Relaxed structures from a DFT study of the gas-phase reaction MoCl5 + Si(NH2)4 → Mo(NH2)Cl4 + SiCl(NH2)3; second reactant: a molecular model of an amino group, surface modeled: silicon nitride

They can include metastable forms and fragments. Learned potentials proposed many of the starting structures.

The products' complex (5 Cl, 8 H, 1 Mo, 4 N and 1 Si atoms, doublet), relaxed in ωB97X-D3(BJ):
19
pbc="F F F"
Mo 1.406 1.294 -1.044
Cl 3.09 2.157 -2.221
Cl 1.309 3.257 0.282
Cl 2.658 0.148 0.551
Cl -2.03 -1.033 -1.219
Cl -0.362 1.914 -2.366
N -0.284 0.838 0.432
H 0.141 1.106 1.319
H -0.945 1.58 0.211
Si -1.123 -0.724 0.596
N 0.061 -1.808 1.092
H 1.047 -1.63 0.978
H -0.16 -2.737 1.411
N -2.412 -0.721 1.69
H -2.28 -0.766 2.687
H -3.366 -0.559 1.413
N 1.177 -0.425 -1.829
H 0.45 -0.628 -2.505
H 1.623 -1.264 -1.479
